Relaxed surfaces of DyRh2B2 (I4/mmm)

Miller indices refer to the conventional cell with roughly a = 3.8 Å, c = 9.2 Å. A slab's termination, or an adsorbate's site, needn't be the most stable one. Unless it was free, the lattice is the bulk crystal's, which may come from another functional.

A (001) slab (6 B, 3 Dy and 6 Rh atoms), relaxed in r2SCAN with the first 5 atoms held:
15
Lattice="3.8075 0 0 0 3.8075 0 0 0 28.0291" pbc="T T F"
Dy 1.904 1.904 12.344
B 0 0 13.678
Rh 1.904 0 14.682
Rh 0 1.904 14.682
B 1.904 1.904 15.685
Dy 0 0 7.834
B 1.904 1.904 8.867
Rh 1.904 0 9.993
Rh 0 1.904 9.993
B 0 0 11.001
Dy 0 0 17.018
B 1.904 1.904 18.441
Rh 1.904 0 19.365
Rh 0 1.904 19.365
B 0 0 20.093

A (001) slab (12 B, 6 Dy and 12 Rh atoms), relaxed in r2SCAN:
30
Lattice="5.3846 0 0 0 5.3846 0 0 0 29.3631" pbc="T T F"
Dy 0 0 8.069
B 2.692 0 9.149
B 0 2.692 9.15
Rh 1.368 1.367 10.091
Rh 4.017 1.367 10.091
Rh 1.368 4.017 10.091
Rh 4.017 4.017 10.091
B 0 0 11.099
B 2.692 2.692 11.21
Dy 2.692 0 12.387
Dy 0 2.692 12.392
B 0 0 13.636
B 2.692 2.692 13.617
Rh 1.349 1.346 14.682
Rh 4.035 1.346 14.682
Rh 1.349 4.038 14.682
Rh 4.035 4.038 14.682
B 2.692 0 15.746
B 0 2.692 15.727
Dy 0 0 16.971
Dy 2.692 2.692 16.976
B 2.692 0 18.153
B 0 2.692 18.264
Rh 1.368 1.325 19.272
Rh 4.017 1.325 19.272
Rh 1.368 4.06 19.272
Rh 4.017 4.06 19.272
B 0 0 20.213
B 2.692 2.692 20.214
Dy 0 2.692 21.294

A (103) slab (12 B, 6 Dy and 12 Rh atoms), relaxed in r2SCAN:
30
Lattice="3.8075 0 0 -1.9038 7.3803 0 0 0 28.6034" pbc="T T F"
Rh 1.904 1.694 7.912
B 0 6.973 8.257
Dy 1.904 4.396 8.378
B 0 2.379 8.789
Rh 0 0.087 8.909
Rh 0 5.887 10.054
B 0 3.613 10.313
Dy 1.904 1.437 10.71
B 1.904 6.499 10.851
Rh 1.904 4.408 11.243
Rh 0 2.954 12.457
B 0 0.858 12.937
Dy 0 5.904 13.092
B 1.904 3.582 13.215
Rh 1.904 1.492 13.698
Rh 0 0.024 14.906
B 1.904 5.314 15.389
Dy 0 2.991 15.512
B 1.903 0.658 15.666
Rh 0 5.942 16.146
Rh 1.903 4.488 17.36
B 1.903 2.396 17.753
Dy 0 0.079 17.894
B 0 5.283 18.29
Rh 0 3.009 18.549
Rh 1.903 1.428 19.694
B 0 6.517 19.814
Dy 1.904 4.5 20.226
B 0 1.923 20.346
Rh 1.904 7.202 20.692

A (116) slab (16 B, 8 Dy and 16 Rh atoms), relaxed in r2SCAN:
40
Lattice="5.3846 0 0 0 9.332 0 0 0 25.1679" pbc="T T F"
B 0 3.32 7.888
Rh 1.332 4.89 8.068
Rh 4.053 4.89 8.068
Dy 0 9.241 8.071
B 0 6.477 8.634
B 2.692 0.653 9.011
Rh 1.365 2.344 9.106
Rh 4.019 2.344 9.106
Dy 2.692 6.999 9.288
B 2.692 4.064 9.395
B 0 7.502 10.208
Rh 1.343 0 10.54
Rh 4.042 0 10.54
B 0 1.659 10.603
Dy 0 4.575 10.567
B 2.692 5.335 11.729
Dy 2.692 2.335 11.883
Rh 1.341 7.015 11.901
Rh 4.044 7.015 11.901
B 2.692 8.651 12.098
B 0 3.056 13.07
Dy 0 0.04 13.285
Rh 1.352 4.692 13.267
Rh 4.033 4.692 13.267
B 0 6.372 13.439
B 2.692 0.716 14.565
Rh 1.349 2.375 14.628
Rh 4.035 2.375 14.628
Dy 2.692 7.132 14.601
B 2.692 4.205 14.959
B 0 7.643 15.772
Dy 0 4.708 15.88
Rh 1.327 0.031 16.062
Rh 4.058 0.031 16.062
B 0 1.722 16.157
B 2.692 5.23 16.534
Dy 2.692 2.466 17.097
Rh 1.36 6.817 17.1
Rh 4.024 6.817 17.1
B 2.692 8.387 17.28

A (105) slab (28 B, 14 Dy and 28 Rh atoms), relaxed in r2SCAN:
70
Lattice="7.615 0 0 -1.9038 10.6046 0 0 0 27.0882" pbc="T T F"
Dy -0.003 0.188 8.006
B 1.908 2.636 8.296
B 5.71 2.611 8.287
Rh 5.716 4.687 8.43
Rh 1.902 4.71 8.473
Rh -0.001 2.885 9.008
Rh 3.812 2.865 9.017
Dy 1.903 7.298 9.409
B 3.808 5.122 9.461
B 0.001 5.18 9.461
Dy 5.705 7.213 9.457
Rh 1.907 1.07 9.756
Rh 5.708 1.07 9.762
B -0.045 9.474 9.767
B 3.852 9.475 9.765
B 3.808 1.459 10.593
Rh 1.903 9.957 10.56
B -0.001 1.511 10.681
Rh 5.712 9.972 10.69
Dy 1.907 3.755 11.092
Dy 5.71 3.78 11.088
B -0.022 6.004 11.182
B 3.829 5.996 11.193
Rh -0.021 8.248 11.494
Rh 3.829 8.244 11.489
Rh 1.903 6.521 12.245
Rh 5.712 6.549 12.305
B 1.904 8.666 12.323
B 5.711 8.772 12.627
Dy 1.936 0.357 12.702
Dy 5.681 0.361 12.699
B -0.004 2.635 13.086
Rh -0.004 4.807 13.09
Rh 3.811 4.811 13.097
B 3.813 2.663 13.173
B 1.898 5.227 13.915
Rh 1.9 3.079 13.991
Rh 5.715 3.083 13.998
B 5.716 5.255 14.003
Dy 0.031 7.529 14.389
Dy 3.775 7.533 14.386
B 5.712 9.723 14.461
Rh 0 1.341 14.783
Rh 3.808 1.369 14.843
B 1.904 9.829 14.765
Rh 3.829 10.247 15.594
Rh -0.021 10.251 15.599
B 1.883 1.894 15.896
B 5.733 1.886 15.906
Dy 0.001 4.11 16
Dy 3.804 4.135 15.996
B 5.712 6.38 16.407
Rh 5.711 8.522 16.398
B 1.903 6.431 16.495
Rh 1.904 8.538 16.528
Rh 0.003 6.82 17.327
Rh 3.804 6.82 17.332
B -0.045 9.019 17.323
B 3.852 9.021 17.321
Dy 0.007 0.678 17.631
B 5.71 2.711 17.627
B 1.903 2.768 17.628
Dy 3.808 0.592 17.679
Rh 1.899 5.025 18.071
Rh 5.712 5.005 18.08
Rh 3.809 3.181 18.615
Rh -0.005 3.203 18.658
B 0.001 5.279 18.801
B 3.803 5.254 18.792
Dy 5.714 7.702 19.082
